Relaxed surfaces of TaO2 (P42/mnm)

Miller indices refer to the conventional cell with roughly a = 5.0 Å, c = 2.9 Å. A slab's termination, or an adsorbate's site, needn't be the most stable one. Unless it was free, the lattice is the bulk crystal's, which may come from another functional.

A (100) slab with S added as an adsorbate (32 O, 1 S and 16 Ta atoms), relaxed in RPBE with the first 24 atoms held:
49
Lattice="5.7969 5.0222 0 -5.7969 5.0222 0 0 0 24.5728" pbc="T T F"
O -4.348 4.435 6.125
O -1.449 4.435 6.125
O 1.449 4.435 6.125
O 4.348 4.435 6.125
Ta -2.898 4.89 7.347
Ta 0 4.89 7.347
Ta 2.898 4.89 7.347
Ta 0 9.912 7.347
O -4.348 6.156 8.068
O -1.449 6.156 8.068
O 1.449 6.156 8.068
O 4.348 6.156 8.068
O -2.898 3.534 8.675
O 0 3.534 8.675
O 2.898 3.534 8.675
O 0 8.556 8.675
Ta -1.449 2.359 9.801
Ta 1.449 2.359 9.801
Ta -1.449 7.381 9.801
Ta 1.449 7.381 9.801
O 0 1.189 10.79
O -2.898 6.211 10.79
O 0 6.211 10.79
O 2.898 6.211 10.79
O 1.449 8.746 11.118
O -1.349 3.719 11.249
O 1.449 3.678 11.235
O 4.247 3.719 11.249
Ta 0.109 4.835 12.308
Ta 2.789 4.835 12.308
Ta -5.626 4.892 12.328
Ta -3.069 4.892 12.328
O -1.425 5.992 13.316
O 4.323 5.992 13.316
O -4.348 6.058 13.35
O 1.449 6.219 13.293
O -2.604 3.633 13.82
O -0.294 8.655 13.82
O 0.041 3.643 14.062
O 2.857 3.643 14.062
Ta 1.449 7.749 14.371
Ta -1.375 2.271 14.684
Ta -1.523 7.293 14.684
Ta 1.449 3.02 15.519
O 0.05 7.158 15.72
O 2.848 7.158 15.72
O -0.03 1.807 15.932
O -2.869 6.829 15.932
S 1.449 4.485 17.121

A (100) slab (8 O and 4 Ta atoms), relaxed in r2SCAN:
12
Lattice="2.8521 0 0 0 4.9638 0 0 0 24.4805" pbc="T T F"
O 1.426 4.36 7.403
Ta 0 4.843 8.606
O 1.426 1.154 9.291
O 0 3.52 9.935
Ta 1.426 2.327 11.02
O 0 1.136 11.972
O 1.426 3.618 12.508
Ta 0 4.809 13.461
O 1.426 1.038 14.545
O 0 3.636 15.19
Ta 1.426 2.361 15.875
O 0 1.878 17.077

A (100) slab with S added as an adsorbate (32 O, 1 S and 16 Ta atoms), relaxed in r2SCAN with the first 24 atoms held:
49
Lattice="5.7042 4.9638 0 -5.7042 4.9638 0 0 0 24.4805" pbc="T T F"
O -4.278 4.36 6.153
O -1.426 4.36 6.153
O 1.426 4.36 6.153
O 4.278 4.36 6.153
Ta -2.852 4.843 7.356
Ta 0 4.843 7.356
Ta 2.852 4.843 7.356
Ta 0 9.806 7.356
O -4.278 6.118 8.041
O -1.426 6.118 8.041
O 1.426 6.118 8.041
O 4.278 6.118 8.041
O -2.852 3.52 8.685
O 0 3.52 8.685
O 2.852 3.52 8.685
O 0 8.484 8.685
Ta -1.426 2.327 9.77
Ta 1.426 2.327 9.77
Ta -1.426 7.291 9.77
Ta 1.426 7.291 9.77
O 0 1.136 10.722
O -2.852 6.1 10.722
O 0 6.1 10.722
O 2.852 6.1 10.722
O 1.426 3.631 11.126
O 1.426 8.645 11.145
O -1.442 3.696 11.166
O -1.41 8.66 11.166
Ta 0.146 4.785 12.217
Ta 2.706 4.785 12.217
Ta -2.978 4.785 12.279
Ta 0.126 9.749 12.279
O -4.278 6.092 13.195
O 1.426 6.13 13.203
O -1.388 5.757 13.323
O 4.24 5.757 13.323
O -0.296 3.358 13.563
O 3.148 3.358 13.563
O -2.913 3.389 13.717
O 0.061 8.353 13.717
Ta -1.38 2.182 14.591
Ta 1.426 2.925 14.556
Ta -1.472 7.146 14.591
Ta 1.426 7.186 14.806
O 0.1 1.85 15.629
O -2.952 6.814 15.629
S 1.426 4.826 15.841
O -0.117 7.294 15.926
O 2.969 7.294 15.926

A (100) slab (32 O and 16 Ta atoms), relaxed in r2SCAN with the first 24 atoms held:
48
Lattice="5.7042 4.9638 0 -5.7042 4.9638 0 0 0 24.4805" pbc="T T F"
O -4.278 4.36 6.153
O -1.426 4.36 6.153
O 1.426 4.36 6.153
O 4.278 4.36 6.153
Ta -2.852 4.843 7.356
Ta 0 4.843 7.356
Ta 2.852 4.843 7.356
Ta 0 9.806 7.356
O -4.278 6.118 8.041
O -1.426 6.118 8.041
O 1.426 6.118 8.041
O 4.278 6.118 8.041
O -2.852 3.52 8.685
O 0 3.52 8.685
O 2.852 3.52 8.685
O 0 8.484 8.685
Ta -1.426 2.327 9.77
Ta 1.426 2.327 9.77
Ta -1.426 7.291 9.77
Ta 1.426 7.291 9.77
O 0 1.136 10.722
O -2.852 6.1 10.722
O 0 6.1 10.722
O 2.852 6.1 10.722
O 1.426 3.621 11.158
O 1.426 8.584 11.159
O -1.427 3.679 11.278
O -1.425 8.643 11.278
Ta -2.982 4.815 12.234
Ta 0.129 4.814 12.232
Ta 2.723 4.814 12.232
Ta 0.13 9.779 12.234
O -1.427 6.006 13.208
O 4.279 6.006 13.208
O -4.278 6.186 13.23
O 1.426 6.185 13.227
O -2.638 3.7 13.928
O -0.216 3.7 13.923
O 3.068 3.7 13.923
O -0.214 8.664 13.928
Ta 1.426 2.687 14.372
Ta 1.426 7.647 14.372
Ta -1.425 2.261 14.634
Ta -1.427 7.225 14.634
O 0.091 1.967 15.693
O -2.943 6.93 15.693
O 0.091 6.923 15.69
O 2.761 6.923 15.69

A (100) slab with H added as an adsorbate (1 H, 32 O and 16 Ta atoms), relaxed in r2SCAN with the first 24 atoms held:
49
Lattice="5.7042 4.9638 0 -5.7042 4.9638 0 0 0 24.4805" pbc="T T F"
O -4.278 4.36 6.153
O -1.426 4.36 6.153
O 1.426 4.36 6.153
O 4.278 4.36 6.153
Ta -2.852 4.843 7.356
Ta 0 4.843 7.356
Ta 2.852 4.843 7.356
Ta 0 9.806 7.356
O -4.278 6.118 8.041
O -1.426 6.118 8.041
O 1.426 6.118 8.041
O 4.278 6.118 8.041
O -2.852 3.52 8.685
O 0 3.52 8.685
O 2.852 3.52 8.685
O 0 8.484 8.685
Ta -1.426 2.327 9.77
Ta 1.426 2.327 9.77
Ta -1.426 7.291 9.77
Ta 1.426 7.291 9.77
O 0 1.136 10.722
O -2.852 6.1 10.722
O 0 6.1 10.722
O 2.852 6.1 10.722
O 1.459 3.618 11.205
O -1.43 3.665 11.232
O -1.422 8.625 11.248
O 1.428 8.561 11.192
Ta -2.965 4.777 12.213
Ta 0.158 4.841 12.21
Ta 0.118 9.728 12.242
Ta 2.744 4.828 12.253
O -1.454 5.888 13.177
O 4.32 5.853 13.258
O -4.281 5.976 13.325
O 1.421 6.023 13.314
O -2.849 3.463 13.817
O -0.119 3.63 13.767
O -0.023 8.408 13.799
O 2.903 3.546 13.861
Ta -1.424 7.17 14.523
Ta -1.326 2.27 14.555
Ta 1.31 2.432 14.622
Ta 1.529 7.405 14.96
O -2.854 6.707 15.638
O -0.044 6.642 15.715
O 2.936 6.543 15.787
O -0.012 2.287 15.997
H -4.286 3.922 15.951

A (100) slab (32 O and 16 Ta atoms), relaxed in r2SCAN with the first 24 atoms held:
48
Lattice="5.7042 4.9638 0 -5.7042 4.9638 0 0 0 24.4805" pbc="T T F"
O -4.278 4.36 6.153
O -1.426 4.36 6.153
O 1.426 4.36 6.153
O 4.278 4.36 6.153
Ta -2.852 4.843 7.356
Ta 0 4.843 7.356
Ta 2.852 4.843 7.356
Ta 0 9.806 7.356
O -4.278 6.118 8.041
O -1.426 6.118 8.041
O 1.426 6.118 8.041
O 4.278 6.118 8.041
O -2.852 3.52 8.685
O 0 3.52 8.685
O 2.852 3.52 8.685
O 0 8.484 8.685
Ta -1.426 2.327 9.77
Ta 1.426 2.327 9.77
Ta -1.426 7.291 9.77
Ta 1.426 7.291 9.77
O 0 1.136 10.722
O -2.852 6.1 10.722
O 0 6.1 10.722
O 2.852 6.1 10.722
O 1.437 3.588 11.222
O 1.434 8.558 11.225
O -1.418 3.65 11.268
O -1.431 8.611 11.275
Ta -2.971 4.811 12.226
Ta 0.125 4.807 12.199
Ta 2.745 4.795 12.226
Ta 0.124 9.758 12.235
O 4.281 5.901 13.236
O -1.428 5.955 13.192
O -4.3 6.03 13.322
O 1.444 6.028 13.333
O -2.862 3.605 13.923
O 2.872 3.576 13.93
O -0.064 3.729 13.903
O -0.014 8.51 13.884
Ta -1.346 2.304 14.53
Ta -1.473 7.218 14.562
Ta 1.259 2.425 14.685
Ta 1.497 7.296 14.706
O -2.865 6.647 15.657
O 2.876 6.693 15.799
O -0.034 6.807 15.755
O -0.069 2.136 16.022
